Relaxed structures: P63/mmc C(0001) on Fm-3m Co2MnSn(110)

10 cells of C(0001) on 2 of Co2MnSn(110), with [1-100] along [1-10]; the film is strained by −1.3% and −3.3% in the plane and −0.2% along its normal. The learned potential PET-MAD placed the film on the substrate, for up to three pairs of terminations. DFT then relaxed up to 6 Å on each side of the interface, with the rest of the substrate held and the rest of the film rigid, and the same atoms of each slab alone.

The interface (C80Co24Mn12Sn12), relaxed in r2SCAN+rVV10:
128
Lattice="4.197 0 0 0 11.8709 0 0 0 38.4" pbc="T T F"
Sn 2.099 0 7.026
Co 0 1.484 7.026
Mn 2.099 2.968 7.026
Co 0 4.452 7.026
Sn 2.099 5.935 7.026
Co 0 7.419 7.026
Mn 2.099 8.903 7.026
Co 0 10.387 7.026
Mn 0 0 9.125
Co 2.099 1.484 9.125
Sn 0 2.968 9.125
Co 2.099 4.452 9.125
Mn 0 5.935 9.125
Co 2.099 7.419 9.125
Sn 0 8.903 9.125
Co 2.099 10.387 9.125
Sn 2.099 0 11.223
Co 0 1.484 11.223
Mn 2.099 2.968 11.223
Co 0 4.452 11.223
Sn 2.099 5.935 11.223
Co 0 7.419 11.223
Mn 2.099 8.903 11.223
Co 0 10.387 11.223
Mn 4.196 0 13.28
Co 2.098 1.513 13.301
Sn 4.196 2.995 13.318
Mn 4.196 5.935 13.35
Sn 4.196 8.876 13.318
Co 2.098 10.357 13.301
Co 2.098 4.477 13.358
Co 2.098 7.394 13.358
Sn 2.097 0 15.344
Co 4.196 1.478 15.356
Mn 2.097 2.971 15.43
Mn 2.097 8.899 15.43
Co 4.196 10.392 15.356
Co 4.195 4.462 15.461
Sn 2.097 5.936 15.53
Co 4.195 7.409 15.461
Mn 4.195 -0.001 17.356
Co 2.097 1.433 17.488
Sn 4.195 2.9 17.478
Sn 4.195 8.97 17.479
Co 2.097 10.437 17.487
Mn 4.195 5.936 17.554
Co 2.096 4.419 17.725
Co 2.096 7.452 17.726
C 0.68 5.935 19.783
C 3.483 5.931 19.781
C 1.38 4.695 19.921
C 2.786 4.69 19.921
C 1.381 7.175 19.912
C 2.787 7.174 19.91
C 0.685 3.562 20.438
C 3.491 3.561 20.436
C 0.682 8.307 20.431
C 3.489 8.303 20.43
C 1.389 2.409 20.829
C 2.792 2.406 20.829
C 1.387 9.459 20.826
C 2.791 9.458 20.827
C 0.694 1.216 21.094
C 3.49 1.215 21.096
C 3.488 10.649 21.094
C 0.692 10.651 21.095
C 1.393 11.868 21.198
C 2.79 11.867 21.198
C 0.304 5.35 23.593
C 1.701 5.353 23.591
C 2.405 6.561 23.598
C 3.801 6.559 23.6
C 2.403 4.162 23.786
C 3.8 4.158 23.786
C 0.308 7.748 23.804
C 1.704 7.751 23.804
C 0.304 2.989 24.079
C 1.701 2.992 24.078
C 2.406 8.919 24.1
C 3.803 8.916 24.099
C 2.403 1.817 24.347
C 3.799 1.814 24.348
C 0.307 10.091 24.364
C 1.703 10.095 24.363
C 0.306 0.621 24.505
C 1.701 0.622 24.506
C 2.406 11.29 24.512
C 3.802 11.286 24.511
C 1.775 0.612 27.62
C 3.169 0.613 27.62
C 1.071 1.8 27.62
C 3.874 1.8 27.62
C 1.775 2.987 27.62
C 3.169 2.987 27.62
C 1.071 4.174 27.62
C 3.874 4.174 27.62
C 1.775 5.361 27.62
C 3.169 5.361 27.62
C 1.071 6.548 27.62
C 3.874 6.548 27.62
C 1.775 7.735 27.62
C 3.169 7.735 27.62
C 1.071 8.922 27.62
C 3.874 8.922 27.62
C 1.775 10.109 27.62
C 3.169 10.109 27.62
C 1.071 11.296 27.62
C 3.874 11.296 27.62
C 0.318 0.609 31.156
C 3.122 0.609 31.157
C 1.023 1.796 31.157
C 2.417 1.796 31.156
C 0.318 2.984 31.156
C 3.122 2.983 31.157
C 1.023 4.17 31.157
C 2.417 4.171 31.156
C 0.318 5.358 31.156
C 3.122 5.358 31.157
C 1.023 6.545 31.157
C 2.417 6.545 31.156
C 0.318 7.732 31.156
C 3.122 7.732 31.157
C 1.023 8.919 31.157
C 2.417 8.919 31.156
C 0.318 10.106 31.156
C 3.122 10.106 31.157
C 1.023 11.293 31.157
C 2.417 11.293 31.156

The strained slab of P63/mmc C(0001) alone (C80), relaxed in r2SCAN+rVV10:
80
Lattice="4.197 0 0 0 11.8709 0 0 0 25.6" pbc="T T F"
C 0.682 5.901 7.367
C 3.483 5.902 7.363
C 1.385 4.695 7.47
C 2.781 4.696 7.471
C 1.386 7.106 7.464
C 2.783 7.109 7.465
C 0.683 3.515 7.735
C 3.483 3.517 7.737
C 0.683 8.287 7.725
C 3.483 8.289 7.73
C 1.385 2.351 8.064
C 2.782 2.352 8.062
C 1.384 9.45 8.055
C 2.781 9.454 8.053
C 0.683 1.172 8.331
C 3.484 1.173 8.33
C 0.683 10.63 8.325
C 3.484 10.632 8.324
C 1.386 11.837 8.431
C 2.783 11.837 8.434
C 0.314 5.316 10.905
C 1.71 5.313 10.905
C 2.41 6.521 10.906
C 3.807 6.522 10.906
C 2.413 4.123 11.093
C 3.81 4.124 11.096
C 0.314 7.712 11.102
C 1.711 7.713 11.102
C 0.311 2.952 11.384
C 1.707 2.955 11.381
C 2.413 8.883 11.389
C 3.81 8.881 11.393
C 2.412 1.783 11.652
C 3.808 1.778 11.657
C 0.316 10.054 11.663
C 1.712 10.058 11.657
C 0.319 0.586 11.817
C 1.715 0.585 11.817
C 2.417 11.251 11.819
C 3.814 11.251 11.82
C 1.741 0.596 14.998
C 3.135 0.596 14.998
C 1.036 1.783 14.998
C 3.84 1.783 14.998
C 1.741 2.97 14.998
C 3.135 2.97 14.998
C 1.036 4.157 14.998
C 3.84 4.157 14.998
C 1.741 5.344 14.998
C 3.135 5.344 14.998
C 1.036 6.532 14.998
C 3.84 6.531 14.998
C 1.741 7.718 14.998
C 3.135 7.719 14.998
C 1.036 8.906 14.998
C 3.84 8.905 14.998
C 1.741 10.092 14.998
C 3.135 10.093 14.998
C 1.036 11.28 14.998
C 3.84 11.28 14.998
C 0.284 0.593 18.535
C 3.087 0.593 18.535
C 0.989 1.78 18.535
C 2.382 1.78 18.535
C 0.284 2.967 18.535
C 3.087 2.967 18.535
C 0.989 4.154 18.535
C 2.382 4.154 18.535
C 0.284 5.341 18.535
C 3.087 5.341 18.535
C 0.989 6.528 18.535
C 2.382 6.528 18.535
C 0.284 7.715 18.535
C 3.087 7.715 18.535
C 0.989 8.902 18.535
C 2.382 8.902 18.535
C 0.284 10.089 18.535
C 3.087 10.089 18.535
C 0.989 11.276 18.535
C 2.382 11.277 18.535
